Relaxed surfaces of Mo2IrB2 (Pnnm)

Miller indices refer to the conventional cell with roughly a = 7.3 Å, b = 9.4 Å, c = 3.2 Å. A slab's termination, or an adsorbate's site, needn't be the most stable one. Unless it was free, the lattice is the bulk crystal's, which may come from another functional.

A (221) slab (40 B, 20 Ir and 40 Mo atoms), relaxed in PBEsol:
100
Lattice="9.7583 0 0 4.2712 10.5341 0 0 0 24.1566" pbc="T T F"
B 9.245 5.363 7.35
B 9.566 0.083 7.396
B 3.241 2.982 7.383
B 7.858 8.266 7.447
B 9.064 7.066 7.467
B 9.434 1.802 7.586
Mo 11.205 6.487 7.635
Mo 1.816 1.15 7.655
Mo 5.257 3.908 7.743
B 3.107 4.688 7.655
B 7.738 9.939 7.722
Mo 9.9 9.173 7.78
Ir 8.136 3.595 7.88
Ir 12.702 8.849 7.877
Ir 4.573 1.216 7.995
Mo 7.047 6.173 8.026
Ir 4.257 6.446 8.003
Mo 7.428 0.93 8.065
Mo 10.864 3.699 8.07
Mo 5.747 8.86 8.124
B 11.834 9.738 9.5
B 1.246 2.016 9.609
B 7.274 4.46 9.572
Mo 9.709 0.131 9.694
Mo 3.387 2.912 9.697
Mo 9.364 5.522 9.651
B 5.936 7.243 9.666
Ir 6.214 2.585 9.783
Ir 2.42 5.492 9.843
Ir 10.83 7.862 9.823
Mo 8.06 8.192 9.756
Ir 2.768 0.229 9.898
Mo 5.076 5.071 10.105
Mo 9.713 10.379 10.143
B 7.592 0.788 10.326
Mo 8.891 2.725 10.277
B 7.2 6.083 10.287
Mo 3.815 7.861 10.264
B 11.034 3.685 10.36
B 5.918 8.942 10.424
B 5.114 3.263 11.573
B 9.699 8.531 11.567
B 8.864 0.907 11.695
B 3.779 6.121 11.739
Mo 1.266 1.756 11.839
Mo 7.172 4.331 11.85
Mo 11.844 9.491 11.788
Mo 5.881 7.062 11.949
Ir 4.013 1.454 11.965
Ir 8.62 6.726 12.015
Ir 9.977 4.33 12.141
Mo 2.957 3.995 12.208
Ir 4.826 9.602 12.191
Mo 11.425 6.725 12.307
Mo 7.572 9.3 12.318
Mo 6.753 1.565 12.368
B 5.059 4.936 12.418
B 9.733 10.149 12.461
B 8.897 2.525 12.59
B 3.725 7.793 12.583
B 2.92 2.115 13.732
B 7.563 7.371 13.797
B 11.005 10.269 13.83
Mo 5.023 3.195 13.893
B 11.397 4.974 13.87
Mo 9.705 8.332 13.88
Mo 8.884 0.677 14.013
Mo 3.763 5.985 14.052
Ir 1.8 0.294 14.259
Ir 7.767 3.195 14.334
Ir 6.419 5.564 14.313
Mo 10.537 2.865 14.4
Ir 12.383 8.472 14.373
Mo 4.617 0.392 14.462
B 2.902 3.813 14.49
Mo 9.233 5.535 14.505
Mo 5.451 8.144 14.46
B 7.592 9.041 14.548
B 11.323 6.596 14.585
B 6.763 1.318 14.656
Mo 3.091 2.196 16.033
Mo 11.55 4.883 16.131
Mo 7.732 7.357 16.087
Mo 11.169 10.127 16.091
Ir 4.582 4.611 16.153
Ir 4.266 9.84 16.162
Ir 5.895 2.208 16.28
Ir 10.46 7.461 16.277
B 1.1 1.118 16.435
Mo 8.697 1.884 16.377
Mo 3.582 7.148 16.414
Mo 7.392 4.57 16.522
B 5.731 6.368 16.501
Mo 7.022 9.907 16.501
B 9.163 9.255 16.571
B 10.739 2.791 16.709
B 9.532 3.991 16.69
B 4.76 0.44 16.76
B 9.352 5.694 16.807
B 5.598 8.075 16.774

A (010) slab (16 B, 8 Ir and 16 Mo atoms), relaxed in PBEsol:
40
Lattice="3.228 0 0 0 7.3174 0 0 0 32.5471" pbc="T T F"
B 1.614 6.425 7.496
Ir 1.614 2.744 8.014
Mo 0 5.041 8.147
Mo 0 0.481 8.19
B 1.614 6.419 9.237
B 0 2.736 9.342
Mo 1.614 4.173 10.295
Mo 1.614 1.352 10.352
Ir 0 6.408 10.588
B 0 2.788 11.212
B 0 4.501 11.959
Ir 0 0.882 12.614
Mo 1.614 5.925 12.839
Mo 1.614 3.119 12.888
B 0 4.555 13.823
B 1.614 0.906 14.042
Mo 0 2.267 15.043
Mo 0 6.789 14.978
Ir 1.614 4.545 15.236
B 1.614 0.856 15.896
B 1.614 6.462 16.651
Ir 1.614 2.772 17.311
Mo 0 5.05 17.504
Mo 0 0.528 17.569
B 1.614 6.412 18.505
B 0 2.763 18.724
Mo 1.614 1.392 19.708
Mo 1.614 4.199 19.659
Ir 0 6.435 19.933
B 0 2.816 20.588
B 0 4.529 21.335
Ir 0 0.909 21.959
Mo 1.614 5.965 22.195
Mo 1.614 3.144 22.252
B 0 4.582 23.205
B 1.614 0.899 23.311
Mo 0 2.276 24.4
Mo 0 6.836 24.357
Ir 1.614 4.573 24.533
B 1.614 0.892 25.051

A (110) slab (16 B, 8 Ir and 16 Mo atoms), relaxed in PBEsol:
40
Lattice="3.228 0 0 0 11.8775 0 0 0 26.2333" pbc="T T F"
Ir 1.614 0.891 7.407
Mo 1.614 10.015 7.872
B 0 11.621 8.044
Ir 0 7.945 8.756
Mo 0 5.18 9.12
Mo 0 2.134 9.174
B 0 10.284 9.345
B 1.614 6.752 9.5
B 1.614 3.661 9.768
Mo 1.614 11.841 9.896
Mo 1.614 9.075 10.564
B 1.614 5.315 10.662
B 1.614 2.207 10.885
B 0 10.691 11.13
Mo 0 6.885 11.297
Mo 0 3.809 11.46
Ir 0 1.089 11.799
B 0 9.251 12.306
Mo 1.614 10.869 12.766
Ir 1.614 5.404 13.048
Ir 1.614 8.12 13.186
Mo 1.614 2.655 13.467
B 0 4.273 13.927
Ir 0 0.558 14.434
Mo 0 9.715 14.773
Mo 0 6.64 14.936
B 0 2.833 15.104
B 1.614 11.318 15.348
B 1.614 8.209 15.571
Mo 1.614 4.449 15.669
Mo 1.614 1.683 16.337
B 1.614 9.863 16.466
B 1.614 6.772 16.733
B 0 3.24 16.888
Mo 0 8.345 17.113
Mo 0 11.39 17.059
Ir 0 5.58 17.477
B 0 1.903 18.189
Mo 1.614 3.509 18.362
Ir 1.614 0.756 18.827

A (210) slab (24 B, 12 Ir and 24 Mo atoms), relaxed in PBEsol:
60
Lattice="3.228 0 0 0 20.0914 0 0 0 24.7609" pbc="T T F"
Mo 0 0.627 7.463
Mo 1.614 18.48 7.47
Mo 0 3.64 8.089
B 1.614 2.005 8.247
Mo 1.614 8.634 8.259
B 0 17.146 8.252
Ir 0 6.383 8.522
Ir 1.614 11.473 8.623
B 0 10.166 8.809
B 1.614 5.026 8.922
B 1.614 0.26 8.998
B 0 15.376 8.993
Ir 1.614 14.055 9.389
Ir 0 18.975 9.54
B 1.614 3.31 9.595
B 0 8.472 9.733
Mo 1.614 16.767 9.768
Mo 0 1.64 9.984
Mo 1.614 6.944 10.573
Mo 0 4.623 10.66
Mo 1.614 9.8 10.708
Mo 0 12.082 10.713
Mo 0 15.026 11.359
B 0 8.347 11.565
Mo 1.614 20.064 11.571
B 1.614 13.396 11.722
Ir 1.614 2.718 11.932
Ir 0 17.761 11.916
B 0 6.615 12.286
B 1.614 11.664 12.392
B 1.614 16.422 12.369
B 0 1.38 12.475
Ir 1.614 5.278 12.829
Ir 0 10.326 12.845
B 1.614 14.691 13.039
Mo 1.614 8.023 13.19
B 0 19.739 13.196
Mo 0 13.061 13.402
Mo 0 16.004 14.048
Mo 0 3.372 14.101
Mo 1.614 18.286 14.053
Mo 1.614 1.051 14.188
Mo 0 6.355 14.777
Mo 1.614 11.319 14.993
B 0 19.614 15.028
B 1.614 4.685 15.166
Ir 0 9.112 15.221
Ir 1.614 14.032 15.372
B 1.614 2.969 15.838
B 1.614 7.735 15.763
B 0 12.71 15.768
B 0 17.921 15.952
Ir 1.614 16.614 16.138
Ir 0 1.612 16.239
B 1.614 5.99 16.514
B 0 10.94 16.509
Mo 1.614 19.452 16.502
Mo 0 4.355 16.672
Mo 0 7.368 17.298
Mo 1.614 9.607 17.291
